Relaxed structures: P42/mnm CrO2(100) on I4/mmm In(001)

6 cells of CrO2(100) on 7 of In(001), with [01-2] along [120]; the film is strained by +3.9% and −4.3% in the plane and +0.3% along its normal. The learned potential PET-MAD placed the film on the substrate, for up to three pairs of terminations. DFT then relaxed up to 6 Å on each side of the interface, with the rest of the substrate held and the rest of the film rigid, and the same atoms of each slab alone.

The interface (36 Cr, 35 In and 72 O atoms), relaxed in r2SCAN+rVV10:
143
Lattice="3.307 6.614 0 -9.921 3.307 0 0 0 38.4" pbc="T T F"
In -6.613 3.306 7.241
In -3.306 3.306 7.241
In 0.001 3.306 7.241
In -6.613 6.613 7.241
In -3.306 6.613 7.241
In 0.001 6.613 7.241
In -6.613 9.92 7.241
In -1.652 1.648 9.598
In -8.266 4.955 9.598
In -4.959 4.955 9.598
In -1.652 4.955 9.598
In 1.655 4.955 9.598
In -4.959 8.262 9.598
In -1.652 8.262 9.598
In 0 0 11.955
In -6.614 3.307 11.955
In -3.307 3.307 11.955
In 0 3.307 11.955
In -6.614 6.614 11.955
In -3.307 6.614 11.955
In 0 6.614 11.955
In -1.728 1.992 14.328
In 1.651 4.857 14.282
In -8.198 5.034 14.264
In -1.64 5.128 14.389
In -4.949 1.877 14.53
In -4.952 5.006 14.452
In -4.86 8.128 14.484
In -0.062 0.186 16.212
In 0.134 6.525 16.535
In -7.08 4.559 17.219
In -3.077 5.505 17.334
In -2.248 2.732 17.409
In -7.866 7.335 17.415
In -3.385 8.342 17.371
O -5.292 5.036 18.242
O 0.101 0.603 18.279
O -4.813 2.222 18.307
O -0.383 3.345 18.253
O -1.102 6.1 18.303
O -5.955 7.822 18.275
Cr 0.473 2.122 19.442
Cr -5.027 6.572 19.436
Cr -5.616 9.317 19.445
Cr -4.466 3.769 19.457
Cr -0.091 4.883 19.453
Cr -0.653 7.629 19.489
O -3.101 2.619 20.022
O 1.302 3.751 19.993
O -8.076 4.311 20.002
O -3.672 5.396 20.019
O 0.683 6.485 20.039
O -4.22 8.186 19.997
O -0.739 1.775 20.673
O -5.706 3.431 20.684
O -1.312 4.514 20.688
O -6.254 6.186 20.67
O -1.863 7.282 20.696
O -6.813 8.946 20.674
Cr -1.914 2.951 21.616
Cr -6.879 4.616 21.59
Cr -2.499 5.699 21.591
Cr 1.918 6.808 21.587
Cr -7.438 7.361 21.585
Cr -3.037 8.473 21.608
O -2.587 1.372 22.381
O -7.553 3.035 22.373
O -3.142 4.116 22.383
O 1.273 5.22 22.374
O -8.096 5.78 22.371
O -3.696 6.882 22.376
O -0.092 0.541 22.904
O -5.057 2.195 22.915
O -0.636 3.299 22.915
O -5.599 4.955 22.908
O -1.195 6.053 22.904
O -6.152 7.71 22.903
Cr 0.52 2.123 23.783
Cr -4.444 3.778 23.785
Cr -0.032 4.885 23.782
Cr -4.995 6.538 23.783
Cr -0.585 7.636 23.782
Cr -5.547 9.292 23.779
O -3.277 2.605 24.629
O 1.132 3.708 24.629
O -8.238 4.259 24.629
O -3.828 5.361 24.629
O 0.581 6.464 24.629
O -4.38 8.117 24.629
O -0.797 1.779 25.094
O -5.757 3.432 25.094
O -1.348 4.535 25.094
O -6.309 6.188 25.094
O -1.899 7.29 25.094
O -6.86 8.944 25.094
Cr -1.943 2.939 25.966
Cr -6.903 4.593 25.966
Cr -2.494 5.695 25.966
Cr 1.915 6.797 25.966
Cr -7.454 7.348 25.966
Cr -3.045 8.451 25.966
O -2.538 1.343 26.838
O -7.498 2.997 26.838
O -3.089 4.099 26.838
O 1.321 5.202 26.838
O -8.049 5.753 26.838
O -3.64 6.855 26.838
O -0.057 0.517 27.303
O -5.018 2.17 27.303
O -0.608 3.273 27.303
O -5.569 4.926 27.303
O -1.16 6.028 27.303
O -6.12 7.682 27.303
Cr 0.537 2.112 28.175
Cr -4.423 3.766 28.175
Cr -0.014 4.868 28.175
Cr -4.974 6.522 28.175
Cr -0.565 7.624 28.175
Cr -5.525 9.277 28.175
O -3.277 2.605 29.047
O 1.132 3.708 29.047
O -8.238 4.259 29.047
O -3.828 5.361 29.047
O 0.581 6.464 29.047
O -4.38 8.117 29.047
O -0.797 1.779 29.511
O -5.757 3.432 29.511
O -1.348 4.535 29.511
O -6.309 6.188 29.511
O -1.899 7.29 29.511
O -6.86 8.944 29.511
Cr -1.943 2.939 30.383
Cr -6.903 4.593 30.383
Cr -2.494 5.695 30.383
Cr 1.915 6.797 30.383
Cr -7.454 7.348 30.383
Cr -3.045 8.451 30.383
O -2.538 1.343 31.255
O -7.498 2.997 31.255
O -3.089 4.099 31.255
O 1.321 5.202 31.255
O -8.049 5.753 31.255
O -3.64 6.855 31.255

The strained slab of P42/mnm CrO2(100) alone (36 Cr and 72 O atoms), relaxed in r2SCAN+rVV10:
108
Lattice="3.307 6.614 0 -9.921 3.307 0 0 0 25.92" pbc="T T F"
O -4.615 2.264 6.525
O -0.201 3.372 6.523
O -9.575 3.918 6.526
O -5.162 5.025 6.522
O -0.763 6.122 6.528
O -5.724 7.775 6.528
Cr 0.546 2.106 7.533
Cr -4.415 3.759 7.533
Cr -0.011 4.859 7.529
Cr -4.972 6.513 7.529
Cr -0.562 7.616 7.526
Cr -5.522 9.269 7.526
O -3.042 2.687 8.209
O 1.364 3.788 8.212
O -8.003 4.34 8.209
O -3.596 5.442 8.212
O 0.815 6.542 8.204
O -4.146 8.196 8.204
O -0.648 1.817 8.771
O -5.609 3.47 8.771
O -1.199 4.572 8.772
O -6.16 6.226 8.772
O -1.75 7.327 8.774
O -6.71 8.981 8.774
Cr -1.865 2.988 9.688
Cr -6.826 4.641 9.688
Cr -2.417 5.743 9.687
Cr 1.992 6.846 9.684
Cr -7.378 7.397 9.687
Cr -2.968 8.5 9.684
O -2.485 1.41 10.496
O -7.445 3.063 10.497
O -3.035 4.165 10.499
O 1.374 5.269 10.497
O -7.995 5.818 10.499
O -3.586 6.922 10.497
O 0.005 0.581 10.995
O -4.956 2.235 10.995
O -0.544 3.337 10.993
O -5.505 4.99 10.993
O -1.096 6.093 10.994
O -6.057 7.747 10.994
Cr 0.599 2.161 11.879
Cr -4.361 3.815 11.879
Cr 0.048 4.918 11.879
Cr -4.912 6.571 11.879
Cr -0.503 7.673 11.878
Cr -5.463 9.327 11.878
O -3.197 2.64 12.727
O 1.212 3.742 12.727
O -8.157 4.293 12.727
O -3.748 5.396 12.727
O 0.661 6.498 12.727
O -4.299 8.151 12.727
O -0.717 1.813 13.193
O -5.677 3.466 13.193
O -1.268 4.569 13.193
O -6.228 6.222 13.193
O -1.819 7.324 13.193
O -6.779 8.978 13.193
Cr -1.863 2.973 14.064
Cr -6.823 4.627 14.064
Cr -2.414 5.729 14.064
Cr 1.996 6.831 14.064
Cr -7.374 7.382 14.064
Cr -2.965 8.485 14.064
O -2.457 1.378 14.936
O -7.418 3.031 14.936
O -3.008 4.134 14.936
O 1.401 5.236 14.936
O -7.969 5.787 14.936
O -3.56 6.889 14.936
O 0.023 0.551 15.401
O -4.938 2.204 15.401
O -0.528 3.307 15.401
O -5.489 4.96 15.401
O -1.079 6.063 15.401
O -6.04 7.716 15.401
Cr 0.618 2.146 16.273
Cr -4.343 3.8 16.273
Cr 0.067 4.902 16.273
Cr -4.894 6.556 16.273
Cr -0.485 7.658 16.273
Cr -5.445 9.312 16.273
O -3.197 2.64 17.145
O 1.212 3.742 17.145
O -8.157 4.293 17.145
O -3.748 5.396 17.145
O 0.661 6.498 17.145
O -4.299 8.151 17.145
O -0.717 1.813 17.61
O -5.677 3.466 17.61
O -1.268 4.569 17.61
O -6.228 6.222 17.61
O -1.819 7.324 17.61
O -6.779 8.978 17.61
Cr -1.863 2.973 18.482
Cr -6.823 4.627 18.482
Cr -2.414 5.729 18.482
Cr 1.996 6.831 18.482
Cr -7.374 7.382 18.482
Cr -2.965 8.485 18.482
O -2.457 1.378 19.354
O -7.418 3.031 19.354
O -3.008 4.134 19.354
O 1.401 5.236 19.354
O -7.969 5.787 19.354
O -3.56 6.889 19.354
